Relaxed crystal structures

TlPr3O6 (Cmc21), relaxed in r2SCAN:
{"group": "Cmc2_1", "cell": {"a": 9.393, "b": 11.777, "c": 5.857}, "sites": [["Tl", "4a", 0, 0.1814, 0], ["Pr", "4a", 0, 0.3988, 0.4337], ["Pr", "8b", 0.1962, 0.1062, 0.4872], ["O", "4a", 0, 0.0246, 0.1974], ["O", "4a", 0, 0.2201, 0.6511], ["O", "8b", 0.1597, 0.4838, 0.7111], ["O", "8b", 0.1633, 0.2649, 0.2089]]}
